Relaxed structures: MoO3 on Cu2WS4

In the stack, the two sheets are strained by up to about 3% to share a cell.

The stack (Cu10Mo20O60S20W5), relaxed in r2SCAN+rVV10:
115
Lattice="12.1182 0 0 -0.1881 11.8633 0 0 0 25.8517" pbc="T T F"
S 1.721 0.579 6.99
S 5.508 1.809 6.982
S 8.962 2.946 6.986
S 0.621 4.172 6.99
S 4.073 5.309 6.984
S 7.858 6.553 6.994
S 11.303 7.684 6.99
S 2.978 8.923 6.991
S 6.416 10.053 6.992
S 10.212 11.289 6.986
Cu 6.053 0.001 8.29
Cu 9.679 1.179 8.29
Cu 1.164 2.375 8.312
W 7.236 2.371 8.28
Cu 4.788 3.558 8.306
W 2.347 4.746 8.286
Cu 8.402 4.751 8.3
Cu 12.019 5.927 8.296
Cu 3.535 7.112 8.289
W 9.582 7.12 8.296
Cu 7.141 8.305 8.312
W 4.695 9.494 8.3
Cu 10.766 9.488 8.297
Cu 2.258 10.689 8.291
W -0.187 11.861 8.292
S 7.836 0.662 9.576
S 11.513 1.692 9.612
S 2.947 3.05 9.606
S 6.635 4.065 9.601
S 10.184 5.417 9.602
S 1.743 6.459 9.572
S 5.295 7.792 9.611
S 8.986 8.823 9.605
S 0.423 10.157 9.591
S 4.094 11.206 9.595
O 8.387 0.496 12.605
O 4.715 1.692 12.582
O 1.058 2.879 12.585
O 9.52 4.049 12.587
O 5.861 5.261 12.588
O 2.234 6.438 12.606
O 10.683 7.625 12.583
O 7.024 8.814 12.585
O 3.363 9.979 12.588
O 11.826 11.193 12.592
Mo 8.262 0.539 14.274
Mo 4.608 1.726 14.253
Mo 0.953 2.911 14.256
Mo 9.416 4.098 14.258
Mo 5.762 5.285 14.26
Mo 2.109 6.471 14.275
Mo 10.573 7.657 14.255
Mo 6.918 8.843 14.256
Mo 3.263 10.029 14.259
Mo 11.726 11.217 14.263
O 6.584 1.083 14.499
O 2.932 2.269 14.496
O 11.396 3.456 14.499
O 7.741 4.641 14.498
O 4.089 5.826 14.513
O 0.431 7.015 14.501
O 8.897 8.2 14.496
O 5.243 9.387 14.499
O 1.588 10.573 14.501
O 10.053 11.758 14.515
O 0.581 1.067 14.776
O 9.042 2.254 14.781
O 5.389 3.438 14.772
O 1.733 4.623 14.779
O 10.197 5.811 14.769
O 6.545 6.998 14.774
O 2.889 8.186 14.784
O 11.354 9.369 14.774
O 7.698 10.554 14.78
O 4.044 11.743 14.769
O 8.488 0.466 16.65
O 4.832 1.652 16.65
O 1.182 2.837 16.654
O 9.645 4.025 16.652
O 5.991 5.211 16.654
O 2.335 6.398 16.65
O 10.797 7.583 16.651
O 7.147 8.769 16.653
O 3.493 9.957 16.652
O -0.162 11.142 16.655
O 2.498 0.442 16.911
O 10.962 1.63 16.912
O 7.306 2.816 16.911
O 3.653 4.005 16.913
O -0.001 5.19 16.911
O 8.463 6.373 16.911
O 4.809 7.562 16.912
O 1.153 8.747 16.911
O 9.618 9.936 16.913
O 5.964 11.122 16.911
Mo 0.838 0.982 17.16
Mo 9.302 2.17 17.158
Mo 5.646 3.355 17.158
Mo 1.992 4.54 17.159
Mo 10.456 5.729 17.159
Mo 6.803 6.913 17.159
Mo 3.149 8.102 17.158
Mo 11.611 9.286 17.158
Mo 7.956 10.472 17.159
Mo 4.303 11.661 17.159
O 0.719 1.022 18.825
O 9.179 2.21 18.823
O 5.525 3.391 18.823
O 1.87 4.581 18.824
O 10.337 5.766 18.824
O 6.684 6.953 18.824
O 3.026 8.142 18.823
O 11.49 9.323 18.824
O 7.835 10.513 18.824
O 4.184 11.698 18.824
